Relaxed point defects in SiGe3Nb8Te16 (P-1)

Each is one defect in a periodic cell, named by the atoms that it adds and removes. Nearby atoms may have rearranged, and its site needn't be the most stable one. Unless it was free, the lattice is the bulk crystal's, which may come from another functional.

One interstitial Nb atom (Ge9Nb25Si3Te48, charge +3, atomic moments summing to 1.7 μB), loosely relaxed in r2SCAN+rVV10:
85
Lattice="-9.377 -0.0276 6.1884 3.8635 -0.0395 12.3795 -1.7994 15.8503 6.1847" pbc="T T T"
Ge -0.934 3.969 3.063
Nb -1.123 9.182 3.746
Nb -1.17 1.275 3.752
Te -3.303 3.056 4.316
Te 0.373 3.047 5.357
Nb -1.657 5.22 5.513
Nb -1.666 13.175 5.53
Ge -1.87 7.908 6.173
Si -1.768 0.011 6.274
Nb -2.027 2.676 6.82
Nb -2.088 10.603 6.844
Te -4.078 12.782 6.903
Te -4.064 4.851 6.982
Te -4.133 0.842 7.397
Te -4.232 8.808 7.413
Te -0.396 4.873 8.036
Te -7.936 4.815 8.063
Te -8.151 0.824 8.436
Te -0.493 0.881 8.413
Te -8.064 8.8 8.523
Te -0.57 8.843 8.481
Nb -2.565 6.641 8.619
Nb -2.656 14.585 8.59
Ge -2.736 3.947 9.26
Ge -2.8 11.864 9.32
Nb -2.905 1.253 9.943
Nb -2.98 9.168 9.937
Te -4.972 6.965 10.087
Te -4.999 15.006 10.214
Te 2.46 3.036 10.432
Te -5.075 2.998 10.5
Te -5.139 10.951 10.55
Te -1.302 6.999 11.14
Te -1.368 14.95 11.141
Te -8.873 6.973 11.164
Te -8.884 14.944 11.245
Te -1.457 10.976 11.545
Te -1.401 3.033 11.556
Te -9.04 10.94 11.609
Nb -3.441 5.193 11.71
Nb -3.504 13.156 11.748
Si -3.709 -0.029 12.365
Ge -3.653 7.891 12.379
Nb -3.805 2.64 13.004
Nb -3.838 10.599 13.046
Te 1.666 4.86 13.118
Te -5.844 4.825 13.168
Te -5.874 12.769 13.246
Te -5.955 0.825 13.537
Te 1.494 0.935 13.578
Te -5.989 8.82 13.63
Te 1.553 8.814 13.564
Te -2.179 4.837 14.236
Te -2.169 12.772 14.233
Te -9.857 12.768 14.255
Te -2.33 0.829 14.618
Te -2.325 8.804 14.669
Nb -4.341 6.615 14.814
Nb -4.313 14.537 14.819
Ge -4.523 3.919 15.449
Ge -4.496 11.843 15.514
Nb -4.774 1.204 16.125
Nb -4.722 9.148 16.148
Te 0.724 6.958 16.227
Te -6.758 6.968 16.255
Te -6.71 14.919 16.326
Te 0.777 14.96 16.267
Te 0.554 10.896 16.648
Te -6.86 10.964 16.707
Te -3.103 6.94 17.348
Te -3.099 14.976 17.339
Te -3.279 2.957 17.783
Te -3.217 10.904 17.813
Nb -5.276 5.16 17.892
Nb -5.202 13.136 17.981
Si -5.514 -0.067 18.547
Ge -5.46 7.859 18.567
Nb -5.722 2.621 19.167
Nb -5.645 10.569 19.235
Te -7.664 12.763 19.344
Nb -2.125 14.652 19.963
Te -4.041 12.66 20.598
Nb -6.22 6.586 20.992
Nb -6.174 14.512 21.023
Ge -6.535 11.803 21.695

One interstitial Nb atom (Ge9Nb25Si3Te48, charge -1), relaxed in r2SCAN+rVV10:
85
Lattice="-9.377 -0.0276 6.1884 3.8635 -0.0395 12.3795 -1.7994 15.8503 6.1847" pbc="T T T"
Ge -0.934 3.953 3.064
Nb -1.123 9.172 3.748
Nb -1.145 1.272 3.755
Te -3.298 3.049 4.319
Te 0.375 3.062 5.368
Nb -1.657 5.215 5.515
Nb -1.645 13.181 5.527
Ge -1.873 7.926 6.179
Si -1.771 -0.009 6.256
Nb -2.03 2.677 6.818
Nb -2.096 10.612 6.844
Te -4.102 12.792 6.89
Te -4.067 4.853 6.976
Te -4.131 0.835 7.391
Te -4.244 8.811 7.417
Te -0.407 4.873 8.038
Te -7.949 4.81 8.052
Te -8.14 0.825 8.43
Te -0.506 0.872 8.417
Te -8.076 8.77 8.528
Te -0.569 8.84 8.488
Nb -2.574 6.65 8.617
Nb -2.639 14.591 8.579
Ge -2.753 3.948 9.257
Ge -2.822 11.891 9.301
Nb -2.916 1.266 9.938
Nb -2.981 9.172 9.946
Te -4.977 6.975 10.084
Te -4.996 15.032 10.167
Te 2.455 3.03 10.433
Te -5.097 3.005 10.507
Te -5.137 10.952 10.558
Te -1.311 7 11.141
Te -1.344 14.955 11.139
Te -8.874 6.974 11.171
Te -8.87 14.962 11.226
Te -1.457 10.975 11.544
Te -1.413 3.044 11.556
Te -9.03 10.946 11.605
Nb -3.454 5.188 11.707
Nb -3.484 13.155 11.751
Si -3.695 -0.03 12.358
Ge -3.66 7.898 12.378
Nb -3.814 2.642 13.003
Nb -3.829 10.599 13.047
Te 1.66 4.841 13.12
Te -5.853 4.825 13.173
Te -5.854 12.764 13.232
Te -5.949 0.816 13.53
Te 1.468 0.897 13.586
Te -5.992 8.818 13.636
Te 1.539 8.796 13.577
Te -2.187 4.835 14.227
Te -2.16 12.767 14.225
Te -9.848 12.757 14.252
Te -2.318 0.805 14.59
Te -2.33 8.788 14.68
Nb -4.349 6.615 14.813
Nb -4.311 14.531 14.823
Ge -4.53 3.903 15.45
Ge -4.482 11.863 15.529
Nb -4.767 1.195 16.116
Nb -4.715 9.154 16.149
Te 0.722 6.962 16.235
Te -6.761 6.976 16.256
Te -6.699 14.917 16.322
Te 0.781 14.958 16.262
Te 0.564 10.923 16.66
Te -6.838 10.977 16.735
Te -3.085 15.032 17.34
Te -3.118 6.938 17.353
Te -3.275 2.959 17.778
Te -3.225 10.902 17.849
Nb -5.288 5.146 17.894
Nb -5.154 13.165 18.028
Ge -5.478 7.864 18.566
Si 2.049 15.79 18.551
Nb -5.733 2.602 19.155
Nb -5.646 10.565 19.257
Te -7.653 12.769 19.333
Nb -2.151 14.641 19.887
Te -4.006 12.659 20.658
Nb -6.23 6.576 20.996
Nb -6.169 14.504 21.03
Ge -6.51 11.81 21.695

One interstitial Nb atom (Ge9Nb25Si3Te48, charge +2, atomic moments summing to 2.5 μB), relaxed in r2SCAN+rVV10:
85
Lattice="-9.377 -0.0276 6.1884 3.8635 -0.0395 12.3795 -1.7994 15.8503 6.1847" pbc="T T T"
Ge -0.916 3.967 3.07
Nb -1.121 9.181 3.747
Nb -1.144 1.276 3.762
Te -3.286 3.055 4.314
Te 0.389 3.053 5.368
Nb -1.643 5.222 5.518
Nb -1.659 13.174 5.532
Ge -1.862 7.914 6.176
Si -1.752 0.009 6.271
Nb -2.016 2.679 6.821
Nb -2.082 10.608 6.848
Te -4.087 12.768 6.916
Te -4.055 4.852 6.979
Te -4.128 0.85 7.388
Te -4.224 8.808 7.409
Te -0.393 4.876 8.045
Te -7.926 4.82 8.061
Te -8.137 0.822 8.434
Te -0.498 0.878 8.43
Te -8.065 8.808 8.515
Te -0.566 8.846 8.484
Nb -2.562 6.644 8.62
Nb -2.651 14.592 8.596
Ge -2.736 3.946 9.26
Ge -2.806 11.878 9.325
Nb -2.917 1.253 9.94
Nb -2.98 9.171 9.941
Te -4.971 6.965 10.084
Te -5.013 15.037 10.249
Te 2.462 3.036 10.438
Te -5.084 3.005 10.492
Te -5.141 10.953 10.544
Te -1.304 6.995 11.142
Te -1.35 14.946 11.15
Te -8.861 6.981 11.165
Te -8.882 14.941 11.229
Te -1.408 3.025 11.558
Te -9.034 10.944 11.609
Te -1.454 10.96 11.561
Nb -3.444 5.189 11.708
Nb -3.485 13.145 11.745
Si -3.718 -0.039 12.354
Ge -3.654 7.891 12.377
Nb -3.816 2.637 12.998
Nb -3.845 10.597 13.048
Te 1.676 4.854 13.127
Te -5.847 4.825 13.169
Te -5.872 12.779 13.226
Te -5.963 0.825 13.538
Te 1.514 0.954 13.589
Te -5.995 8.809 13.622
Te 1.547 8.804 13.567
Te -2.182 4.828 14.234
Te -2.179 12.765 14.242
Te -9.854 12.771 14.262
Te -2.342 0.817 14.608
Te -2.334 8.802 14.672
Nb -4.343 6.612 14.813
Nb -4.32 14.54 14.813
Ge -4.524 3.912 15.448
Ge -4.521 11.844 15.502
Nb -4.775 1.199 16.123
Nb -4.736 9.145 16.142
Te 0.733 6.956 16.23
Te -6.76 6.959 16.255
Te -6.726 14.925 16.309
Te 0.771 14.956 16.275
Te 0.563 10.905 16.656
Te -6.885 10.951 16.7
Te -3.105 6.944 17.347
Te -3.128 14.957 17.354
Te -3.267 2.957 17.774
Te -3.239 10.915 17.801
Nb -5.271 5.158 17.893
Nb -5.243 13.12 17.955
Si 2.062 15.804 18.548
Ge -5.464 7.859 18.566
Nb -5.706 2.622 19.166
Nb -5.662 10.569 19.229
Te -7.684 12.757 19.343
Nb -2.089 14.692 19.982
Te -4.048 12.671 20.572
Nb -6.212 6.586 20.996
Nb -6.188 14.507 21.015
Ge -6.521 11.807 21.692

One interstitial Si atom (Ge9Nb24Si4Te48, charge +4), loosely relaxed in r2SCAN+rVV10:
85
Lattice="-9.377 -0.0276 6.1884 3.8635 -0.0395 12.3795 -1.7994 15.8503 6.1847" pbc="T T T"
Ge -0.938 3.98 3.101
Nb -1.132 1.239 3.806
Nb -1.089 9.186 3.753
Te -3.283 3.027 4.304
Te 0.389 3.022 5.403
Nb -1.627 5.223 5.51
Nb -1.598 13.115 5.488
Si -1.844 -0.021 6.25
Ge -1.812 7.918 6.191
Nb -2.026 2.668 6.817
Nb -2.007 10.628 6.849
Te -4.04 4.874 6.958
Te -4.035 12.81 6.986
Te -4.157 0.857 7.375
Te -4.168 8.84 7.405
Te -0.387 4.861 8.047
Te -7.921 4.864 8.052
Te -0.549 0.858 8.445
Te -8.049 8.806 8.49
Te -0.526 8.837 8.501
Te -7.99 1.033 8.611
Nb -2.541 6.641 8.619
Nb -2.594 14.519 8.776
Ge -2.743 3.946 9.248
Ge -2.801 11.836 9.339
Nb -2.95 1.244 9.929
Nb -2.945 9.168 9.949
Te -4.955 6.98 10.063
Te -4.988 14.972 10.208
Te 2.423 3.05 10.429
Te -5.091 3.033 10.466
Te -5.113 10.942 10.52
Te -8.696 15.006 11.084
Te -8.832 6.967 11.152
Te -1.299 6.977 11.15
Te -1.326 14.946 11.276
Te -1.436 3.024 11.542
Te -8.959 10.949 11.594
Te -1.446 10.952 11.597
Nb -3.456 5.196 11.695
Si 3.061 0.532 11.771
Nb -3.47 13.153 11.77
Si -3.669 -0.042 12.318
Ge -3.657 7.891 12.375
Nb -3.843 2.633 12.982
Si -10.331 15.221 13.009
Nb -3.858 10.587 13.056
Te -5.867 4.832 13.154
Te 1.646 4.834 13.157
Te -5.877 12.762 13.209
Te -5.988 0.842 13.477
Te -6.015 8.805 13.601
Te 1.52 8.815 13.599
Te 1.392 0.785 13.661
Te -2.201 4.842 14.231
Te -9.73 12.732 14.329
Te -2.221 12.752 14.286
Te -2.324 0.817 14.544
Te -2.357 8.801 14.687
Nb -4.369 6.616 14.803
Nb -4.363 14.543 14.823
Ge -4.517 3.949 15.413
Ge -4.57 11.839 15.503
Nb -4.72 1.267 15.979
Nb -4.771 9.143 16.132
Te 0.68 14.762 16.143
Te -6.787 6.947 16.251
Te 0.737 6.976 16.261
Te -6.765 14.932 16.307
Te -6.925 10.922 16.705
Te 0.609 10.92 16.7
Te -3.144 6.943 17.346
Te -3.156 14.933 17.378
Te -3.278 2.976 17.764
Te -3.272 10.912 17.792
Nb -5.306 5.156 17.903
Nb -5.287 13.119 17.933
Ge -5.499 7.866 18.56
Nb -5.685 10.561 19.241
Nb -5.713 2.67 19.259
Te -7.701 12.764 19.348
Te -4.03 12.759 20.445
Nb -6.181 14.547 20.945
Nb -6.223 6.597 20.998
Ge -6.373 11.804 21.648

One interstitial Si atom (Ge9Nb24Si4Te48, charge -2), loosely relaxed in r2SCAN+rVV10:
85
Lattice="-9.377 -0.0276 6.1884 3.8635 -0.0395 12.3795 -1.7994 15.8503 6.1847" pbc="T T T"
Ge -0.942 3.945 3.07
Nb -1.128 9.184 3.745
Nb -1.087 1.253 3.751
Te -3.268 3.011 4.31
Te 0.403 3.045 5.366
Nb -1.619 5.205 5.525
Nb -1.619 13.174 5.566
Ge -1.819 7.93 6.213
Nb -2.004 2.656 6.817
Nb -1.989 10.61 6.902
Te -4.021 4.874 6.997
Te -3.987 12.775 7.083
Te -4.132 0.84 7.3
Te -4.114 8.86 7.568
Te -7.98 4.841 8.04
Te -0.347 4.816 8.039
Te -8.08 0.871 8.405
Te -0.382 8.786 8.445
Te -0.562 0.859 8.472
Te -8.115 8.796 8.461
Nb -2.457 6.622 8.645
Nb -2.455 14.563 8.657
Ge -2.722 3.93 9.266
Ge -2.67 11.855 9.406
Te -6.324 11.27 9.567
Nb -3.011 1.241 9.896
Nb -2.684 9.139 10.024
Te -4.827 7.051 10.161
Te -4.833 14.879 10.173
Te -5.119 3.084 10.447
Te 2.379 3.022 10.48
Si -4.376 10.895 10.878
Te -8.858 6.97 11.116
Te -8.896 14.961 11.131
Te -1.151 6.865 11.171
Te -1.205 15.037 11.196
Te -1.478 2.938 11.582
Te -9.012 10.929 11.591
Nb -3.397 5.183 11.73
Te -1.197 10.957 11.666
Nb -3.225 13.154 11.818
Si -3.829 -0.04 12.306
Si -3.568 15.819 12.384
Ge -3.429 7.897 12.456
Nb -3.914 2.638 12.985
Te -5.843 4.9 13.139
Te -5.697 12.658 13.053
Te 1.606 4.81 13.153
Nb -3.59 10.553 13.189
Te -6.104 0.883 13.545
Te 1.539 0.79 13.592
Te -5.84 8.819 13.565
Te 1.456 8.802 13.605
Te -9.696 12.763 14.242
Te -2.215 4.742 14.284
Te -2.123 12.824 14.394
Te -2.483 0.8 14.58
Nb -4.312 6.608 14.842
Nb -4.369 14.54 14.789
Te -2.233 8.736 14.871
Ge -4.619 3.912 15.446
Ge -4.547 11.849 15.481
Nb -4.862 1.224 16.109
Te -6.769 6.968 16.214
Nb -4.742 9.137 16.164
Te -6.852 14.966 16.168
Te 0.724 6.942 16.302
Te 0.684 14.951 16.365
Te -6.941 10.895 16.634
Te 0.6 10.939 16.763
Te -3.172 6.919 17.425
Te -3.277 14.95 17.377
Te -3.328 2.973 17.746
Te -3.339 10.957 17.85
Nb -5.462 13.157 17.816
Nb -5.354 5.152 17.893
Ge -5.561 7.862 18.582
Si 2.047 15.792 18.566
Nb -5.741 2.604 19.187
Nb -5.782 10.591 19.215
Te -7.813 12.76 19.341
Te -4.237 12.968 20.242
Nb -6.289 6.572 20.98
Nb -6.35 14.565 20.974
Ge -6.463 11.839 21.66

One interstitial Si atom (Ge9Nb24Si4Te48, charge +3, atomic moments summing to 0.8 μB), loosely relaxed in r2SCAN+rVV10:
85
Lattice="-9.377 -0.0276 6.1884 3.8635 -0.0395 12.3795 -1.7994 15.8503 6.1847" pbc="T T T"
Ge -0.945 3.982 3.093
Nb -1.131 1.239 3.786
Nb -1.088 9.181 3.754
Te -3.29 3.019 4.302
Te 0.384 3.019 5.396
Nb -1.632 5.21 5.509
Nb -1.558 13.069 5.512
Ge -1.815 7.899 6.192
Nb -2.029 2.659 6.815
Nb -1.993 10.598 6.856
Te -4.046 4.862 6.96
Te -3.999 12.795 6.993
Te -4.158 0.846 7.368
Te -4.168 8.829 7.412
Te -0.392 4.849 8.046
Te -7.928 4.876 8.047
Te -0.548 0.853 8.443
Te -8.049 8.811 8.488
Te -0.52 8.808 8.508
Te -7.999 1.028 8.588
Nb -2.544 6.629 8.623
Nb -2.551 14.503 8.757
Ge -2.748 3.938 9.252
Ge -2.763 11.83 9.342
Nb -2.955 1.242 9.926
Nb -2.938 9.159 9.952
Te -4.96 6.98 10.066
Te -4.955 14.957 10.173
Te 2.396 3.109 10.423
Te -5.103 3.027 10.464
Te -5.098 10.951 10.517
Te -8.673 14.936 11.104
Te -8.837 6.961 11.152
Te -1.302 6.967 11.158
Te -1.315 14.949 11.261
Te -1.444 3.017 11.551
Te -8.943 10.903 11.592
Te -1.436 10.942 11.607
Nb -3.464 5.191 11.698
Si 3.097 0.493 11.84
Nb -3.456 13.151 11.769
Si -3.675 -0.039 12.334
Ge -3.658 7.893 12.375
Si -3.64 15.825 12.418
Nb -3.859 2.635 12.982
Si -10.332 15.235 12.963
Te -5.88 4.843 13.144
Nb -3.852 10.594 13.053
Te 1.63 4.88 13.157
Te -5.871 12.769 13.199
Te -5.999 0.837 13.493
Te 1.379 0.852 13.634
Te -6.014 8.819 13.593
Te 1.524 8.825 13.598
Te -2.218 4.833 14.234
Te -9.701 12.671 14.335
Te -2.212 12.759 14.288
Te -2.357 0.832 14.576
Te -2.355 8.805 14.684
Nb -4.377 6.626 14.799
Nb -4.36 14.543 14.825
Ge -4.557 3.955 15.412
Ge -4.568 11.848 15.498
Nb -4.762 1.28 16.002
Nb -4.771 9.156 16.126
Te -6.794 6.977 16.243
Te 0.693 14.776 16.172
Te 0.735 6.975 16.262
Te -6.767 14.934 16.308
Te -6.922 10.935 16.706
Te 0.617 10.911 16.704
Te -3.145 6.957 17.338
Te -3.158 14.94 17.383
Te -3.31 2.993 17.757
Te -3.27 10.924 17.788
Nb -5.319 5.189 17.894
Nb -5.286 13.127 17.935
Ge -5.498 7.886 18.558
Nb -5.75 2.713 19.232
Nb -5.682 10.575 19.241
Te -7.698 12.767 19.356
Te -4.023 12.767 20.446
Nb -6.225 6.604 20.996
Nb -6.184 14.546 20.965
Ge -6.367 11.802 21.655

One interstitial Si atom (Ge9Nb24Si4Te48, charge -1, atomic moments summing to 0.8 μB), loosely relaxed in r2SCAN+rVV10:
85
Lattice="-9.377 -0.0276 6.1884 3.8635 -0.0395 12.3795 -1.7994 15.8503 6.1847" pbc="T T T"
Ge -0.961 3.939 3.069
Nb -1.133 9.172 3.743
Nb -1.086 1.263 3.75
Te -3.278 3.003 4.32
Te 0.399 3.059 5.367
Nb -1.637 5.203 5.53
Nb -1.601 13.177 5.563
Si -1.758 -0.01 6.218
Ge -1.821 7.92 6.203
Si -1.805 15.84 6.19
Nb -2.003 2.659 6.828
Nb -1.983 10.614 6.881
Te -4.033 4.864 7.004
Te -3.968 12.795 7.05
Te -4.122 0.833 7.331
Te -4.124 8.846 7.49
Te -8.001 4.841 8.036
Te -0.365 4.835 8.047
Te -8.072 0.88 8.409
Te -8.167 8.692 8.432
Te -0.539 0.868 8.479
Te -0.436 8.805 8.467
Nb -2.489 6.635 8.643
Nb -2.449 14.575 8.655
Ge -2.729 3.934 9.275
Te -6.196 10.992 9.365
Ge -2.656 11.891 9.384
Nb -2.982 1.24 9.917
Nb -2.781 9.18 10.002
Te -4.874 7.04 10.134
Te -4.825 14.907 10.176
Te 2.381 3.008 10.471
Te -5.112 3.057 10.461
Si -4.395 11.053 10.914
Te -8.871 6.95 11.119
Te -1.204 6.911 11.168
Te -8.878 14.974 11.161
Te -1.194 15.049 11.191
Te -1.469 2.965 11.587
Te -8.986 10.927 11.569
Nb -3.421 5.192 11.725
Te -1.231 10.959 11.654
Nb -3.229 13.196 11.828
Si -3.767 -0.037 12.342
Ge -3.497 7.909 12.436
Nb -3.896 2.641 12.995
Te 1.585 4.798 13.145
Te -5.86 4.88 13.137
Te -5.706 12.696 13.081
Nb -3.62 10.562 13.188
Te 1.543 0.791 13.587
Te -6.062 0.865 13.552
Te -5.88 8.839 13.568
Te 1.444 8.803 13.605
Te -9.689 12.762 14.243
Te -2.229 4.772 14.277
Te -2.111 12.816 14.389
Te -2.446 0.817 14.605
Nb -4.345 6.611 14.829
Nb 3.055 6.581 14.794
Te -2.261 8.724 14.839
Nb -4.341 14.542 14.814
Ge -4.622 3.914 15.445
Ge -4.528 11.849 15.5
Nb -4.84 1.225 16.115
Te -6.803 6.96 16.195
Nb -4.758 9.137 16.157
Te -6.807 14.949 16.222
Te 0.701 6.943 16.308
Te 0.716 14.949 16.359
Te -6.928 10.924 16.655
Te 0.606 10.944 16.746
Te -3.199 6.918 17.407
Te -3.224 14.951 17.396
Te -3.328 2.99 17.751
Nb -5.375 5.149 17.885
Te -3.322 10.926 17.85
Nb -5.39 13.145 17.866
Ge -5.612 7.847 18.545
Nb -5.743 2.604 19.182
Nb -5.766 10.574 19.224
Te -7.768 12.765 19.353
Te -4.177 12.925 20.34
Nb -6.3 14.559 20.999
Ge -6.452 11.828 21.668

One interstitial Te atom (Ge9Nb24Si3Te49, charge +2), relaxed in r2SCAN+rVV10:
85
Lattice="-9.377 -0.0276 6.1884 3.8635 -0.0395 12.3795 -1.7994 15.8503 6.1847" pbc="T T T"
Ge -0.843 3.976 3.089
Nb -1.056 1.26 3.792
Nb -1.04 9.173 3.757
Te -3.21 3.065 4.298
Te 0.441 3.03 5.404
Nb -1.558 5.215 5.535
Nb -1.585 13.144 5.582
Si -1.773 -0.004 6.239
Ge -1.692 7.878 6.211
Nb -1.998 2.673 6.817
Nb -1.832 10.538 6.876
Te -3.999 4.884 6.951
Te -3.856 12.53 7.063
Te -4.157 0.879 7.318
Te -4.05 8.812 7.416
Te -7.881 4.853 8.021
Te -0.353 4.814 8.085
Te -8.054 0.865 8.43
Te -0.576 0.862 8.459
Te -8.031 8.848 8.453
Nb -2.482 6.615 8.642
Te -0.412 8.756 8.553
Nb -2.457 14.554 8.629
Ge -2.76 3.942 9.262
Ge -2.555 11.822 9.351
Nb -3.043 1.27 9.912
Te -4.926 7.004 10.047
Nb -2.853 9.142 9.963
Te -4.888 14.997 10.19
Te -5.174 3.064 10.443
Te 2.345 3.078 10.512
Te -5.001 10.95 10.469
Te -8.752 6.956 11.134
Te -1.286 6.924 11.201
Te -1.284 14.945 11.199
Te -8.89 14.974 11.171
Te -8.896 10.953 11.529
Te -1.528 2.981 11.6
Nb -3.497 5.191 11.705
Te -1.385 10.913 11.664
Nb -3.424 13.131 11.741
Si -3.894 -0.012 12.386
Ge -3.647 7.887 12.379
Si -11.139 15.812 12.387
Nb -3.982 2.658 12.987
Nb -3.846 10.587 13.039
Te -5.932 4.893 13.137
Te -5.894 12.753 13.105
Te 1.679 4.862 13.192
Te -6.144 0.844 13.578
Te 1.651 0.973 13.649
Te -6.017 8.82 13.579
Te 1.533 8.79 13.616
Te -2.288 4.8 14.251
Te -9.644 12.764 14.259
Te -2.252 12.76 14.283
Te -2.591 0.921 14.697
Te -2.371 8.807 14.704
Nb -4.442 14.524 14.726
Nb -4.405 6.627 14.806
Ge -4.676 3.921 15.431
Ge -4.64 11.844 15.467
Nb -4.799 9.166 16.126
Nb -4.936 1.241 16.152
Te -6.803 6.982 16.27
Te 0.808 6.963 16.287
Te -6.857 14.951 16.254
Te 0.702 14.906 16.398
Te -6.984 10.932 16.692
Te 0.652 10.857 16.752
Te -3.389 14.982 17.245
Te -3.147 6.968 17.329
Te -3.302 2.997 17.698
Te -3.321 10.988 17.77
Nb -5.306 5.19 17.893
Nb -5.411 13.133 17.915
Ge -5.489 7.885 18.56
Nb -5.669 2.659 19.166
Nb -5.734 10.581 19.214
Te -7.798 12.74 19.381
Te -2.069 14.736 19.691
Te -4.151 12.747 20.509
Nb -6.168 6.594 21
Nb -6.302 14.534 21.014
Ge -6.518 11.814 21.697

One interstitial Te atom (Ge9Nb24Si3Te49, charge -2), relaxed in r2SCAN+rVV10:
85
Lattice="-9.377 -0.0276 6.1884 3.8635 -0.0395 12.3795 -1.7994 15.8503 6.1847" pbc="T T T"
Ge -0.732 3.965 3.114
Nb -1.072 9.169 3.745
Nb -0.989 1.268 3.805
Te -3.137 3.071 4.3
Te 0.491 3.03 5.459
Nb -1.516 5.208 5.553
Nb -1.596 13.146 5.569
Si -9.352 -0.017 6.231
Si -1.748 -0.007 6.22
Ge -1.697 7.892 6.211
Nb -1.967 2.67 6.849
Te -3.965 4.873 6.943
Nb -1.861 10.542 6.869
Te -3.891 12.604 7.055
Te -4.15 0.894 7.298
Te -4.072 8.802 7.416
Te -7.788 4.932 8.009
Te -0.331 4.827 8.108
Te -7.989 0.847 8.446
Te -8.063 8.864 8.438
Te -0.59 0.813 8.493
Nb -2.478 6.616 8.643
Te -0.425 8.769 8.561
Nb -2.429 14.562 8.64
Ge -2.734 3.92 9.268
Ge -2.584 11.848 9.332
Nb -3.046 1.237 9.909
Te -4.925 7 10.043
Nb -2.866 9.15 9.955
Te -4.84 15.05 10.18
Te -5.158 3.051 10.442
Te -5.015 10.964 10.444
Te 2.394 3.07 10.577
Te -1.289 6.934 11.205
Te -8.743 6.993 11.152
Te -1.242 14.924 11.229
Te -8.889 14.959 11.151
Te -8.931 10.953 11.514
Te -1.509 2.948 11.602
Nb -3.485 5.181 11.702
Te -1.416 10.914 11.66
Nb -3.426 13.146 11.752
Si -3.856 -0.044 12.364
Ge -3.658 7.89 12.371
Nb -3.958 2.645 12.988
Nb -3.881 10.588 13.018
Te -5.931 12.753 13.037
Te -5.915 4.874 13.125
Te 1.72 4.847 13.217
Te -6.117 0.85 13.589
Te 1.711 1.079 13.634
Te 1.477 8.736 13.632
Te -6.044 8.795 13.553
Te -2.273 4.805 14.237
Te -9.644 12.754 14.239
Te -2.304 12.747 14.304
Te -2.575 0.883 14.679
Te -2.4 8.817 14.697
Nb -4.517 14.516 14.716
Nb -4.409 6.616 14.793
Ge -4.65 3.915 15.442
Ge -4.726 11.861 15.443
Nb -4.844 9.167 16.094
Nb -4.911 1.243 16.162
Te -6.89 14.969 16.25
Te 0.823 6.931 16.301
Te -6.813 6.952 16.254
Te 0.686 14.95 16.433
Te -7.054 10.889 16.691
Te 0.63 10.872 16.771
Te -3.369 14.864 17.203
Te -3.158 7.013 17.314
Te -3.237 3.024 17.678
Te -3.402 10.973 17.759
Nb -5.277 5.202 17.903
Nb -5.48 13.122 17.907
Ge -5.527 7.891 18.543
Nb -5.548 2.708 19.239
Nb -5.822 10.548 19.214
Te -7.873 12.745 19.385
Te -2.106 14.758 19.82
Te -4.207 12.732 20.442
Nb -6.143 6.587 21.006
Nb -6.341 14.525 21.021
Ge -6.519 11.808 21.642

One interstitial Te atom (Ge9Nb24Si3Te49, charge +1, atomic moments summing to 0.8 μB), relaxed in r2SCAN+rVV10:
85
Lattice="-9.377 -0.0276 6.1884 3.8635 -0.0395 12.3795 -1.7994 15.8503 6.1847" pbc="T T T"
Ge -0.818 3.97 3.102
Nb -1.038 1.263 3.812
Nb -1.045 9.177 3.754
Te -3.195 3.072 4.303
Te 0.457 3.034 5.426
Nb -1.546 5.216 5.541
Nb -1.592 13.144 5.582
Si -1.772 -0.01 6.234
Ge -1.693 7.882 6.212
Nb -1.99 2.675 6.823
Nb -1.844 10.542 6.873
Te -3.991 4.885 6.954
Te -3.87 12.552 7.062
Te -4.164 0.892 7.304
Te -4.055 8.809 7.417
Te -7.867 4.862 8.021
Te -0.349 4.82 8.095
Te -8.047 0.861 8.438
Te -0.585 0.85 8.461
Te -8.033 8.851 8.451
Nb -2.481 6.615 8.644
Te -0.419 8.764 8.557
Nb -2.453 14.553 8.643
Ge -2.754 3.932 9.264
Ge -2.567 11.829 9.35
Nb -3.047 1.257 9.9
Te -4.925 6.998 10.048
Nb -2.859 9.142 9.964
Te -4.876 15.012 10.199
Te -5.17 3.059 10.444
Te 2.354 3.078 10.519
Te -5.009 10.949 10.459
Te -8.748 6.964 11.139
Te -1.285 6.925 11.203
Te -1.272 14.938 11.215
Te -8.897 14.973 11.174
Te -8.905 10.954 11.528
Te -1.519 2.96 11.597
Nb -3.489 5.183 11.704
Te -1.394 10.912 11.663
Nb -3.428 13.133 11.742
Si -3.866 -0.025 12.368
Ge -3.648 7.885 12.379
Si -11.15 15.816 12.399
Nb -3.97 2.649 12.986
Nb -3.859 10.587 13.031
Te -5.921 4.885 13.139
Te -5.914 12.743 13.075
Te 1.692 4.857 13.199
Te -6.128 0.84 13.574
Te -6.023 8.807 13.575
Te 1.528 8.784 13.618
Te 1.643 1.017 13.683
Te -2.281 4.799 14.248
Te -9.646 12.759 14.257
Te -2.275 12.763 14.289
Te -2.583 0.913 14.696
Te -2.375 8.813 14.7
Nb -4.486 14.527 14.71
Nb -4.401 6.624 14.804
Ge -4.663 3.917 15.433
Ge -4.666 11.853 15.451
Nb -4.807 9.165 16.12
Nb -4.93 1.242 16.152
Te -6.801 6.973 16.268
Te 0.813 6.958 16.29
Te -6.873 14.957 16.255
Te 0.699 14.918 16.406
Te -6.998 10.921 16.691
Te 0.645 10.857 16.754
Te -3.367 14.932 17.192
Te -3.146 6.974 17.327
Te -3.288 2.996 17.698
Te -3.335 10.99 17.756
Nb -5.298 5.188 17.894
Nb -5.423 13.13 17.908
Ge -5.491 7.885 18.557
Nb -5.651 2.662 19.172
Nb -5.743 10.579 19.212
Te -7.808 12.74 19.382
Te -2.064 14.779 19.729
Te -4.159 12.747 20.483
Nb -6.161 6.593 21.004
Nb -6.306 14.534 21.015
Ge -6.517 11.818 21.687
